Relaxed structures from a DFT study of the etch step (*O)2SiF2 + Cl2(g) → (*O)SiClF2 + *OCl (Cl2 breaking the Si-O back bond; once the site has reacted with 1 HF) on amorphous SiO2 with 1.4 free OH per nm²

They can include metastable forms, forms that only their symmetry keeps from distorting, and reference structures, such as a clean host or a free molecule. Many lattices were held, and may come from another functional. Learned potentials proposed many of the starting structures, and made any amorphous part.

A slab (1 F, 7 H, 57 O and 29 Si atoms), relaxed in r2SCAN+rVV10 with the first 34 atoms held:
94
Lattice="12.0481 0 0 -0.1842 12.0409 0 0 0 22.5" pbc="T T F"
H 6.495 8.504 6
H 1.397 2.37 6.221
H 5.891 4.253 6.189
H 11.44 11.547 6.236
O 0.269 11.591 6.618
O 0.771 2.226 6.933
O 8.161 3.645 7.092
H 10.633 4.226 7.212
Si 6.606 3.958 7.436
Si 6.571 8.685 7.449
Si 0.771 0.764 7.654
O 7.192 10.182 7.744
H 2.94 4.14 7.884
Si 9.444 3.98 8.027
O 5.941 2.668 8.148
O 7.549 7.546 8.092
O 5.076 8.57 8.086
O 2.237 0.405 8.21
O 6.488 5.182 8.481
O 9.145 0.083 8.704
O 11.695 0.874 8.784
O 9.067 5.368 8.81
O 3.884 10.753 8.875
O 9.703 2.679 8.951
Si 7.654 6.183 8.968
Si 7.948 10.878 9.001
Si 3.326 0.06 9.347
Si 10.2 1.178 9.301
Si 4.285 9.267 9.312
O 8.806 9.659 9.647
O 2.968 8.441 9.835
O 6.863 11.426 10.101
O 5.329 9.28 10.562
O 2.308 11.819 10.685
Si 2.981 4.294 9.354
O 3.067 5.887 9.521
Si 5.341 2.505 9.634
O 4.485 1.142 9.652
O 4.338 3.7 10.008
O 1.748 3.637 10.203
O 6.598 2.638 10.643
O 7.394 6.401 10.553
Si 2.861 7.041 10.605
O 10.46 1.073 10.87
O 1.405 6.798 11.279
Si 9.114 9.527 11.277
O 9.172 3.245 11.544
O 4.095 7.12 11.667
O 10.532 10.163 11.721
Si 7.071 11.621 11.683
Si 7.736 2.517 11.758
Si 1.375 3.321 11.763
O 9.019 7.994 11.784
O 8.117 0.938 11.871
Si 10.461 2.296 11.921
O 11.814 3.159 11.874
Si 7.735 7.017 12.01
Si 5.046 8.421 11.956
O 7.959 10.339 12.085
Si 2.031 0.293 12.163
O 2.097 1.933 12.231
O 6.452 7.873 12.52
O 0.313 11.914 12.495
O 5.791 11.919 12.642
O 1.789 4.625 12.677
Si 1.211 6.164 12.766
O 4.306 9.389 13.007
Si 11.339 10.758 13.007
O 8.059 5.896 13.143
O 7.213 2.985 13.188
O 10.224 1.598 13.339
O 2.824 11.639 13.259
O 11.746 6.103 13.358
O 0.225 9.555 13.561
O 1.945 7.306 13.689
Si 3.609 10.434 14.026
O 10.254 11.327 14.135
Si 9.329 0.52 14.219
Si 6.259 0.073 14.278
O 7.694 11.713 14.317
Si 1.202 8.578 14.42
Si 7.529 2.643 14.746
Si 8.288 5.667 14.741
O 2.47 9.559 14.873
O 4.852 11.171 14.866
O 6.251 1.575 14.981
Si 11.422 6.344 14.958
O 9.809 6.118 15.115
O 8.819 1.749 15.237
O 7.841 4.171 15.277
O 0.09 7.782 15.369
F 7.342 6.657 15.521
O 0.124 5.255 15.896
H 11.756 4.398 16.01

A slab (2 F, 8 H, 57 O and 29 Si atoms), relaxed in r2SCAN+rVV10 with the first 34 atoms held:
96
Lattice="12.0481 0 0 -0.1842 12.0409 0 0 0 22.5" pbc="T T F"
H 6.495 8.504 6
H 1.397 2.37 6.221
H 5.891 4.253 6.189
H 11.44 11.547 6.236
O 0.269 11.591 6.618
O 0.771 2.226 6.933
O 8.161 3.645 7.092
H 10.633 4.226 7.212
Si 6.606 3.958 7.436
Si 6.571 8.685 7.449
Si 0.771 0.764 7.654
O 7.192 10.182 7.744
H 2.94 4.14 7.884
Si 9.444 3.98 8.027
O 5.941 2.668 8.148
O 7.549 7.546 8.092
O 5.076 8.57 8.086
O 2.237 0.405 8.21
O 6.488 5.182 8.481
O 9.145 0.083 8.704
O 11.695 0.874 8.784
O 9.067 5.368 8.81
O 3.884 10.753 8.875
O 9.703 2.679 8.951
Si 7.654 6.183 8.968
Si 7.948 10.878 9.001
Si 3.326 0.06 9.347
Si 10.2 1.178 9.301
Si 4.285 9.267 9.312
O 8.806 9.659 9.647
O 2.968 8.441 9.835
O 6.863 11.426 10.101
O 5.329 9.28 10.562
O 2.308 11.819 10.685
Si 2.927 4.265 9.358
O 2.945 5.866 9.487
O 4.485 1.15 9.654
Si 5.341 2.524 9.663
O 4.311 3.714 9.994
O 1.709 3.582 10.223
O 7.356 6.451 10.529
Si 2.858 7.021 10.584
O 6.517 2.669 10.792
O 10.328 1.032 10.883
Si 9.238 9.543 11.225
O 1.438 6.809 11.343
O 4.176 7.016 11.55
O 10.691 10.098 11.635
O 9.068 3.171 11.72
O 9.068 8.018 11.717
Si 7.08 11.537 11.68
Si 1.314 3.254 11.784
O 11.751 3.039 11.917
Si 7.747 7.115 11.939
Si 5.025 8.37 11.907
Si 10.369 2.199 12.007
Si 7.595 2.529 11.998
O 8.164 10.417 12.042
O 7.892 0.928 12.103
Si 2.071 0.252 12.193
O 2.088 1.895 12.261
O 6.469 7.947 12.504
O 5.782 11.446 12.627
O 0.367 11.848 12.554
O 1.718 4.573 12.685
Si 1.242 6.14 12.814
O 4.094 9.212 12.903
O 8.131 5.995 13.037
Si 11.409 10.652 12.996
O 2.895 11.586 13.267
O 10.174 1.399 13.378
O 7.14 2.998 13.48
O 11.795 6.16 13.455
O 0.295 9.424 13.504
O 2.029 7.227 13.757
Si 3.59 10.293 13.991
O 10.273 11.135 14.106
Si 9.276 0.278 14.218
Si 6.099 11.632 14.246
Si 1.288 8.534 14.438
O 7.717 11.329 14.36
Si 8.697 5.82 14.516
F 9.313 4.367 14.659
O 6.069 1.078 14.825
Si 7.228 2.222 14.943
O 2.479 9.529 14.923
O 4.902 10.72 14.874
Si 11.438 6.552 15.02
O 9.831 6.86 14.974
O 8.648 1.443 15.23
F 7.485 5.898 15.528
O 0.259 7.843 15.504
H 6.811 4.157 16.027
H 11.328 4.521 15.951
O 11.793 5.358 16.044
O 6.899 3.21 16.156

A slab (2 F, 8 H, 57 O and 29 Si atoms), relaxed in r2SCAN+rVV10 with the first 34 atoms held:
96
Lattice="12.0481 0 0 -0.1842 12.0409 0 0 0 22.5" pbc="T T F"
H 6.495 8.504 6
H 1.397 2.37 6.221
H 5.891 4.253 6.189
H 11.44 11.547 6.236
O 0.269 11.591 6.618
O 0.771 2.226 6.933
O 8.161 3.645 7.092
H 10.633 4.226 7.212
Si 6.606 3.958 7.436
Si 6.571 8.685 7.449
Si 0.771 0.764 7.654
O 7.192 10.182 7.744
H 2.94 4.14 7.884
Si 9.444 3.98 8.027
O 5.941 2.668 8.148
O 7.549 7.546 8.092
O 5.076 8.57 8.086
O 2.237 0.405 8.21
O 6.488 5.182 8.481
O 9.145 0.083 8.704
O 11.695 0.874 8.784
O 9.067 5.368 8.81
O 3.884 10.753 8.875
O 9.703 2.679 8.951
Si 7.654 6.183 8.968
Si 7.948 10.878 9.001
Si 3.326 0.06 9.347
Si 10.2 1.178 9.301
Si 4.285 9.267 9.312
O 8.806 9.659 9.647
O 2.968 8.441 9.835
O 6.863 11.426 10.101
O 5.329 9.28 10.562
O 2.308 11.819 10.685
Si 2.926 4.264 9.358
O 2.941 5.865 9.488
O 4.484 1.151 9.654
Si 5.341 2.524 9.662
O 4.311 3.714 9.994
O 1.709 3.58 10.223
O 7.361 6.451 10.532
Si 2.858 7.021 10.584
O 6.518 2.667 10.789
O 10.329 1.035 10.883
Si 9.239 9.543 11.224
O 1.439 6.814 11.348
O 4.178 7.015 11.548
O 10.691 10.101 11.633
O 9.066 3.17 11.722
O 9.071 8.018 11.718
Si 7.08 11.535 11.68
Si 1.314 3.253 11.784
O 11.751 3.04 11.915
Si 7.749 7.116 11.943
Si 5.026 8.369 11.905
Si 10.368 2.201 12.01
Si 7.593 2.526 11.997
O 8.164 10.414 12.042
O 7.89 0.925 12.102
Si 2.072 0.252 12.193
O 2.09 1.895 12.262
O 6.469 7.949 12.504
O 5.783 11.437 12.628
O 0.37 11.846 12.557
O 1.726 4.573 12.683
Si 1.249 6.137 12.815
O 4.091 9.208 12.9
O 8.13 6.005 13.048
Si 11.406 10.654 12.995
O 2.899 11.588 13.266
O 10.174 1.392 13.375
O 7.126 2.991 13.475
O 11.807 6.153 13.468
O 0.291 9.421 13.499
O 2.034 7.224 13.764
Si 3.594 10.293 13.987
O 10.273 11.133 14.108
Si 9.274 0.279 14.219
Si 6.102 11.625 14.246
Si 1.291 8.54 14.43
O 7.719 11.323 14.362
Si 8.717 5.78 14.514
F 9.306 4.323 14.61
O 6.06 1.067 14.825
Si 7.213 2.218 14.94
O 2.48 9.533 14.921
O 4.906 10.71 14.874
Si 11.454 6.545 15.029
O 9.848 6.817 14.988
O 8.637 1.444 15.222
O 0.27 7.85 15.51
F 7.52 5.847 15.551
O 11.748 5.312 16.029
O 6.824 3.192 16.146
H 6.989 4.137 16.105
H 0.406 5.408 16.672

A slab (2 F, 8 H, 57 O and 29 Si atoms), relaxed in r2SCAN+rVV10 with the first 34 atoms held:
96
Lattice="12.0481 0 0 -0.1842 12.0409 0 0 0 25" pbc="T T F"
H 6.495 8.504 6
H 1.397 2.37 6.221
H 5.891 4.253 6.189
H 11.44 11.547 6.235
O 0.269 11.591 6.618
O 0.771 2.226 6.933
O 8.161 3.645 7.092
H 10.633 4.226 7.212
Si 6.606 3.958 7.436
Si 6.571 8.685 7.449
Si 0.771 0.764 7.654
O 7.192 10.182 7.744
H 2.94 4.14 7.884
Si 9.444 3.98 8.027
O 5.941 2.668 8.148
O 7.549 7.546 8.092
O 5.076 8.57 8.086
O 2.237 0.405 8.21
O 6.488 5.182 8.481
O 9.145 0.083 8.704
O 11.695 0.874 8.784
O 9.067 5.368 8.81
O 3.884 10.753 8.875
O 9.703 2.679 8.951
Si 7.654 6.183 8.968
Si 7.948 10.878 9.001
Si 3.326 0.06 9.347
Si 10.2 1.178 9.301
Si 4.285 9.267 9.312
O 8.806 9.659 9.647
O 2.968 8.441 9.835
O 6.863 11.426 10.101
O 5.329 9.28 10.562
O 2.308 11.819 10.685
Si 2.927 4.265 9.358
O 2.946 5.865 9.487
O 4.485 1.15 9.654
Si 5.341 2.523 9.661
O 4.311 3.713 9.994
O 1.71 3.582 10.224
O 7.356 6.45 10.53
Si 2.858 7.021 10.584
O 6.517 2.667 10.79
O 10.328 1.034 10.884
Si 9.237 9.543 11.226
O 1.438 6.809 11.342
O 4.176 7.016 11.55
O 10.688 10.099 11.638
O 9.067 3.172 11.72
O 9.067 8.018 11.716
Si 7.079 11.538 11.68
Si 1.314 3.255 11.785
O 11.751 3.04 11.919
Si 7.746 7.114 11.939
Si 5.024 8.37 11.907
Si 10.368 2.201 12.009
Si 7.594 2.53 11.996
O 8.161 10.416 12.043
O 7.892 0.928 12.104
Si 2.069 0.251 12.193
O 2.088 1.895 12.262
O 6.468 7.947 12.504
O 5.779 11.448 12.624
O 0.365 11.849 12.554
O 1.717 4.574 12.686
Si 1.241 6.141 12.813
O 4.094 9.212 12.903
O 8.131 5.995 13.037
Si 11.406 10.654 12.998
O 2.892 11.585 13.267
O 10.173 1.403 13.38
O 7.136 3.001 13.476
O 11.792 6.161 13.453
O 0.291 9.427 13.509
O 2.026 7.228 13.757
Si 3.588 10.292 13.991
O 10.27 11.139 14.107
Si 9.271 0.281 14.218
Si 6.096 11.634 14.244
Si 1.286 8.535 14.439
O 7.713 11.331 14.359
Si 8.691 5.825 14.52
F 9.298 4.369 14.67
O 6.063 1.08 14.82
Si 7.222 2.225 14.939
O 2.478 9.528 14.925
O 4.901 10.721 14.873
Si 11.436 6.551 15.018
O 9.83 6.86 14.975
O 8.642 1.447 15.229
F 7.476 5.919 15.527
O 0.258 7.84 15.505
H 11.327 4.517 15.943
H 6.792 4.159 16.025
O 11.792 5.353 16.038
O 6.889 3.212 16.152

A slab (2 Cl, 2 F, 8 H, 57 O and 29 Si atoms), relaxed in r2SCAN+rVV10 with the first 34 atoms held:
98
Lattice="12.0481 0 0 -0.1842 12.0409 0 0 0 25" pbc="T T F"
H 6.495 8.504 6
H 1.397 2.37 6.221
H 5.891 4.253 6.189
H 11.44 11.547 6.235
O 0.269 11.591 6.618
O 0.771 2.226 6.933
O 8.161 3.645 7.092
H 10.633 4.226 7.212
Si 6.606 3.958 7.436
Si 6.571 8.685 7.449
Si 0.771 0.764 7.654
O 7.192 10.182 7.744
H 2.94 4.14 7.884
Si 9.444 3.98 8.027
O 5.941 2.668 8.148
O 7.549 7.546 8.092
O 5.076 8.57 8.086
O 2.237 0.405 8.21
O 6.488 5.182 8.481
O 9.145 0.083 8.704
O 11.695 0.874 8.784
O 9.067 5.368 8.81
O 3.884 10.753 8.875
O 9.703 2.679 8.951
Si 7.654 6.183 8.968
Si 7.948 10.878 9.001
Si 3.326 0.06 9.347
Si 10.2 1.178 9.301
Si 4.285 9.267 9.312
O 8.806 9.659 9.647
O 2.968 8.441 9.835
O 6.863 11.426 10.101
O 5.329 9.28 10.562
O 2.308 11.819 10.685
Si 2.922 4.262 9.355
O 2.938 5.862 9.491
O 4.486 1.151 9.655
Si 5.339 2.526 9.663
O 4.306 3.714 9.994
O 1.702 3.565 10.206
O 7.36 6.445 10.532
Si 2.852 7.022 10.583
O 6.508 2.678 10.8
O 10.322 1.029 10.882
Si 9.235 9.541 11.227
O 1.424 6.822 11.329
O 4.17 7.016 11.55
O 10.687 10.095 11.641
O 9.063 3.171 11.725
O 9.064 8.017 11.719
Si 7.078 11.539 11.68
Si 1.306 3.251 11.769
O 11.745 3.034 11.909
Si 7.747 7.107 11.946
Si 5.023 8.368 11.906
Si 10.363 2.197 12.006
Si 7.59 2.53 12.001
O 8.162 10.418 12.043
O 7.887 0.931 12.097
Si 2.069 0.252 12.193
O 2.084 1.896 12.26
O 6.466 7.941 12.503
O 1.704 4.582 12.649
O 5.781 11.45 12.629
O 0.367 11.845 12.554
Si 1.233 6.147 12.798
O 4.099 9.215 12.903
O 8.131 5.996 13.05
Si 11.41 10.649 12.999
O 2.894 11.588 13.268
O 10.17 1.391 13.374
O 7.141 2.992 13.491
O 11.792 6.163 13.451
O 0.295 9.423 13.51
O 2.032 7.234 13.732
Si 3.593 10.295 13.991
O 10.281 11.131 14.117
Si 9.286 0.271 14.225
Si 6.101 11.637 14.247
Si 1.295 8.531 14.433
O 7.72 11.334 14.359
Cl 4.444 4.406 14.463
Si 8.67 5.845 14.549
F 9.283 4.391 14.703
O 6.081 1.083 14.833
O 2.485 9.526 14.923
O 4.902 10.729 14.875
Si 7.258 2.213 14.958
Si 11.436 6.552 15.016
O 9.836 6.868 14.98
O 8.672 1.434 15.247
F 7.461 6.001 15.538
O 0.278 7.828 15.504
Cl 2.866 4.6 15.667
H 11.27 4.539 15.966
O 11.792 5.344 16.033
H 6.348 3.895 16.102
O 7.032 3.223 16.18

A slab (2 Cl, 2 F, 8 H, 57 O and 29 Si atoms), relaxed in r2SCAN+rVV10 with the first 34 atoms held:
98
Lattice="12.0481 0 0 -0.1842 12.0409 0 0 0 25" pbc="T T F"
H 6.495 8.504 6
H 1.397 2.37 6.221
H 5.891 4.253 6.189
H 11.44 11.547 6.235
O 0.269 11.591 6.618
O 0.771 2.226 6.933
O 8.161 3.645 7.092
H 10.633 4.226 7.212
Si 6.606 3.958 7.436
Si 6.571 8.685 7.449
Si 0.771 0.764 7.654
O 7.192 10.182 7.744
H 2.94 4.14 7.884
Si 9.444 3.98 8.027
O 5.941 2.668 8.148
O 7.549 7.546 8.092
O 5.076 8.57 8.086
O 2.237 0.405 8.21
O 6.488 5.182 8.481
O 9.145 0.083 8.704
O 11.695 0.874 8.784
O 9.067 5.368 8.81
O 3.884 10.753 8.875
O 9.703 2.679 8.951
Si 7.654 6.183 8.968
Si 7.948 10.878 9.001
Si 3.326 0.06 9.347
Si 10.2 1.178 9.301
Si 4.285 9.267 9.312
O 8.806 9.659 9.647
O 2.968 8.441 9.835
O 6.863 11.426 10.101
O 5.329 9.28 10.562
O 2.308 11.819 10.685
Si 2.931 4.27 9.36
O 2.939 5.868 9.506
O 4.483 1.153 9.656
Si 5.344 2.524 9.664
O 4.316 3.718 9.992
O 1.717 3.586 10.229
O 7.337 6.47 10.517
Si 2.84 7.028 10.597
O 6.514 2.664 10.801
O 10.353 1.03 10.881
Si 9.222 9.515 11.236
O 1.41 6.82 11.349
O 4.152 7.033 11.573
O 9.08 3.175 11.692
O 9.046 7.985 11.733
O 10.674 10.056 11.681
Si 7.088 11.54 11.679
Si 1.311 3.268 11.786
O 11.749 3.059 11.913
Si 7.699 7.117 11.942
Si 5.006 8.388 11.909
Si 10.376 2.209 11.992
Si 7.617 2.518 11.985
O 8.139 10.388 12.046
O 7.94 0.921 12.057
Si 2.069 0.254 12.193
O 2.067 1.898 12.267
O 6.455 7.99 12.496
O 5.791 11.509 12.635
O 0.377 11.811 12.555
O 1.694 4.591 12.694
Si 1.227 6.163 12.832
O 4.094 9.254 12.896
O 8.006 5.903 13.018
Si 11.412 10.63 13.024
O 2.905 11.62 13.277
O 10.189 1.425 13.376
O 7.204 2.948 13.485
O 11.799 6.197 13.54
O 0.28 9.412 13.587
O 2.055 7.25 13.739
Si 3.61 10.33 13.995
O 10.29 11.155 14.129
Si 9.307 0.304 14.23
O 7.735 11.38 14.348
Si 6.115 11.679 14.254
Cl 6.99 5.829 14.355
Si 1.336 8.541 14.474
O 6.098 1.106 14.89
O 2.516 9.557 14.935
O 4.927 10.752 14.875
Si 7.275 2.234 14.971
Si 11.603 6.494 15.15
O 8.706 1.465 15.264
O 10.024 6.773 15.421
O 0.412 7.811 15.601
H 11.826 4.369 15.86
O 0.094 5.257 16.04
O 6.917 3.245 16.159
H 7.495 3.979 16.387
Cl 7.866 8.588 16.439
Si 9.138 7.069 16.724
F 8.349 5.756 17.13
F 10.065 7.402 17.949

A slab (2 Cl, 2 F, 8 H, 57 O and 29 Si atoms), relaxed in r2SCAN+rVV10 with the first 34 atoms held:
98
Lattice="12.0481 0 0 -0.1842 12.0409 0 0 0 25" pbc="T T F"
H 6.495 8.504 6
H 1.397 2.37 6.221
H 5.891 4.253 6.189
H 11.44 11.547 6.235
O 0.269 11.591 6.618
O 0.771 2.226 6.933
O 8.161 3.645 7.092
H 10.633 4.226 7.212
Si 6.606 3.958 7.436
Si 6.571 8.685 7.449
Si 0.771 0.764 7.654
O 7.192 10.182 7.744
H 2.94 4.14 7.884
Si 9.444 3.98 8.027
O 5.941 2.668 8.148
O 7.549 7.546 8.092
O 5.076 8.57 8.086
O 2.237 0.405 8.21
O 6.488 5.182 8.481
O 9.145 0.083 8.704
O 11.695 0.874 8.784
O 9.067 5.368 8.81
O 3.884 10.753 8.875
O 9.703 2.679 8.951
Si 7.654 6.183 8.968
Si 7.948 10.878 9.001
Si 3.326 0.06 9.347
Si 10.2 1.178 9.301
Si 4.285 9.267 9.312
O 8.806 9.659 9.647
O 2.968 8.441 9.835
O 6.863 11.426 10.101
O 5.329 9.28 10.562
O 2.308 11.819 10.685
Si 2.927 4.266 9.356
O 2.954 5.866 9.481
O 4.486 1.15 9.654
Si 5.34 2.524 9.661
O 4.307 3.711 9.997
O 1.707 3.584 10.219
O 7.361 6.446 10.533
Si 2.859 7.019 10.579
O 6.514 2.672 10.79
O 10.33 1.035 10.883
Si 9.234 9.54 11.227
O 1.434 6.801 11.326
O 4.173 7.017 11.55
O 10.685 10.099 11.64
O 9.067 3.173 11.718
O 9.064 8.016 11.718
Si 7.079 11.538 11.68
Si 1.313 3.256 11.78
O 11.751 3.041 11.919
Si 7.745 7.109 11.948
Si 5.024 8.37 11.907
Si 10.367 2.203 12.007
Si 7.595 2.53 11.992
O 8.159 10.414 12.044
O 7.894 0.929 12.095
Si 2.069 0.254 12.192
O 2.089 1.898 12.26
O 6.466 7.946 12.504
O 5.78 11.453 12.625
O 0.366 11.851 12.554
O 1.725 4.574 12.679
Si 1.245 6.142 12.802
O 4.094 9.218 12.898
Si 11.406 10.655 12.998
O 8.124 6.002 13.059
O 2.895 11.592 13.267
O 10.169 1.403 13.378
O 11.802 6.158 13.447
O 7.134 2.994 13.475
O 0.292 9.43 13.509
O 2.03 7.242 13.73
Si 3.592 10.297 13.987
O 10.275 11.14 14.113
Si 9.279 0.281 14.223
Si 6.098 11.64 14.243
Si 1.293 8.538 14.432
O 7.716 11.339 14.358
Si 8.694 5.839 14.544
F 9.31 4.384 14.673
Cl 4.556 5.285 14.656
O 6.07 1.088 14.821
Si 7.243 2.224 14.941
O 2.481 9.536 14.922
O 4.903 10.726 14.873
Si 11.449 6.55 15.013
O 9.851 6.872 14.968
O 8.656 1.445 15.241
O 0.28 7.833 15.502
F 7.516 5.976 15.574
Cl 4.525 6.912 15.797
H 11.32 4.524 15.943
H 6.397 3.991 16.014
O 11.808 5.348 16.028
O 6.986 3.243 16.148

A slab (2 Cl, 2 F, 8 H, 57 O and 29 Si atoms), relaxed in r2SCAN+rVV10 with the first 34 atoms held:
98
Lattice="12.0481 0 0 -0.1842 12.0409 0 0 0 25" pbc="T T F"
H 6.495 8.504 6
H 1.397 2.37 6.221
H 5.891 4.253 6.189
H 11.44 11.547 6.235
O 0.269 11.591 6.618
O 0.771 2.226 6.933
O 8.161 3.645 7.092
H 10.633 4.226 7.212
Si 6.606 3.958 7.436
Si 6.571 8.685 7.449
Si 0.771 0.764 7.654
O 7.192 10.182 7.744
H 2.94 4.14 7.884
Si 9.444 3.98 8.027
O 5.941 2.668 8.148
O 7.549 7.546 8.092
O 5.076 8.57 8.086
O 2.237 0.405 8.21
O 6.488 5.182 8.481
O 9.145 0.083 8.704
O 11.695 0.874 8.784
O 9.067 5.368 8.81
O 3.884 10.753 8.875
O 9.703 2.679 8.951
Si 7.654 6.183 8.968
Si 7.948 10.878 9.001
Si 3.326 0.06 9.347
Si 10.2 1.178 9.301
Si 4.285 9.267 9.312
O 8.806 9.659 9.647
O 2.968 8.441 9.835
O 6.863 11.426 10.101
O 5.329 9.28 10.562
O 2.308 11.819 10.685
Si 2.928 4.264 9.356
O 2.953 5.865 9.482
O 4.485 1.149 9.653
Si 5.34 2.523 9.66
O 4.31 3.712 9.995
O 1.708 3.579 10.215
O 7.366 6.445 10.534
Si 2.857 7.019 10.579
O 6.518 2.666 10.785
O 10.333 1.043 10.884
Si 9.23 9.544 11.228
O 1.43 6.8 11.325
O 4.17 7.017 11.552
O 10.676 10.115 11.641
O 9.065 3.178 11.717
O 9.072 8.019 11.717
Si 7.077 11.539 11.68
Si 1.319 3.257 11.779
O 11.755 3.049 11.918
Si 7.755 7.109 11.946
Si 5.027 8.367 11.906
Si 10.37 2.213 12.007
Si 7.595 2.528 11.99
O 8.145 10.404 12.047
O 7.901 0.927 12.094
Si 2.068 0.255 12.191
O 2.092 1.898 12.259
O 6.469 7.937 12.503
O 5.774 11.465 12.622
O 0.363 11.859 12.553
O 1.746 4.577 12.669
Si 1.258 6.138 12.803
O 4.104 9.215 12.906
Si 11.397 10.671 12.998
O 8.152 6.008 13.055
O 2.89 11.587 13.265
O 10.166 1.417 13.379
O 7.124 2.99 13.468
O 11.823 6.122 13.472
O 0.279 9.442 13.512
O 2.029 7.262 13.716
Si 3.591 10.296 13.988
O 10.265 11.155 14.112
Si 9.27 0.3 14.22
Si 6.09 11.651 14.241
Si 1.283 8.548 14.425
O 7.709 11.354 14.357
Si 8.664 5.839 14.561
F 9.2 4.369 14.736
O 6.053 1.096 14.821
Si 7.227 2.232 14.938
O 2.477 9.535 14.921
O 4.899 10.733 14.873
Si 11.454 6.528 15.016
O 9.854 6.831 15.018
O 8.642 1.461 15.239
F 7.446 6.079 15.531
O 0.266 7.836 15.492
Cl 4.586 5.574 15.557
O 11.822 5.253 15.95
Cl 2.699 5.064 15.965
O 6.957 3.248 16.149
H 6.191 3.832 16.106
H 11.449 5.18 16.831

A slab (2 Cl, 2 F, 8 H, 57 O and 29 Si atoms), relaxed in r2SCAN+rVV10 with the first 34 atoms held:
98
Lattice="12.0481 0 0 -0.1842 12.0409 0 0 0 25" pbc="T T F"
H 6.495 8.504 6
H 1.397 2.37 6.221
H 5.891 4.253 6.189
H 11.44 11.547 6.235
O 0.269 11.591 6.618
O 0.771 2.226 6.933
O 8.161 3.645 7.092
H 10.633 4.226 7.212
Si 6.606 3.958 7.436
Si 6.571 8.685 7.449
Si 0.771 0.764 7.654
O 7.192 10.182 7.744
H 2.94 4.14 7.884
Si 9.444 3.98 8.027
O 5.941 2.668 8.148
O 7.549 7.546 8.092
O 5.076 8.57 8.086
O 2.237 0.405 8.21
O 6.488 5.182 8.481
O 9.145 0.083 8.704
O 11.695 0.874 8.784
O 9.067 5.368 8.81
O 3.884 10.753 8.875
O 9.703 2.679 8.951
Si 7.654 6.183 8.968
Si 7.948 10.878 9.001
Si 3.326 0.06 9.347
Si 10.2 1.178 9.301
Si 4.285 9.267 9.312
O 8.806 9.659 9.647
O 2.968 8.441 9.835
O 6.863 11.426 10.101
O 5.329 9.28 10.562
O 2.308 11.819 10.685
Si 2.93 4.266 9.356
O 2.96 5.866 9.48
O 4.486 1.149 9.653
Si 5.341 2.523 9.66
O 4.311 3.711 9.996
O 1.71 3.584 10.218
O 7.359 6.446 10.532
Si 2.857 7.019 10.579
O 6.518 2.667 10.786
O 10.333 1.039 10.884
Si 9.23 9.543 11.228
O 1.427 6.797 11.317
O 4.168 7.019 11.555
O 10.679 10.105 11.646
O 9.067 3.179 11.711
O 9.066 8.017 11.717
Si 7.078 11.542 11.68
Si 1.316 3.26 11.779
O 11.753 3.05 11.915
Si 7.748 7.108 11.944
Si 5.024 8.369 11.908
Si 10.369 2.212 12.003
Si 7.597 2.532 11.989
O 8.149 10.41 12.046
O 7.902 0.931 12.094
Si 2.067 0.255 12.191
O 2.087 1.899 12.261
O 6.466 7.938 12.504
O 5.775 11.468 12.622
O 0.363 11.854 12.553
O 1.728 4.58 12.676
Si 1.244 6.146 12.798
O 4.105 9.22 12.906
O 8.139 5.997 13.047
Si 11.397 10.666 13.003
O 2.89 11.59 13.266
O 10.169 1.424 13.381
O 7.138 3 13.469
O 11.804 6.153 13.454
O 0.274 9.441 13.53
O 2.027 7.262 13.708
Si 3.591 10.299 13.99
O 10.264 11.16 14.111
Si 9.271 0.304 14.22
Si 6.09 11.657 14.241
Si 1.288 8.543 14.431
O 7.709 11.361 14.357
Si 8.665 5.866 14.551
F 9.249 4.406 14.745
O 6.057 1.104 14.819
Si 7.231 2.239 14.939
O 2.48 9.535 14.922
O 4.899 10.741 14.873
Si 11.441 6.548 15.014
O 9.843 6.876 14.976
O 8.648 1.468 15.239
Cl 4.565 5.573 15.532
F 7.448 6.075 15.525
O 0.286 7.82 15.503
H 11.241 4.537 15.963
Cl 2.689 5.097 16.023
O 11.776 5.334 16.034
O 6.974 3.26 16.145
H 6.213 3.851 16.11
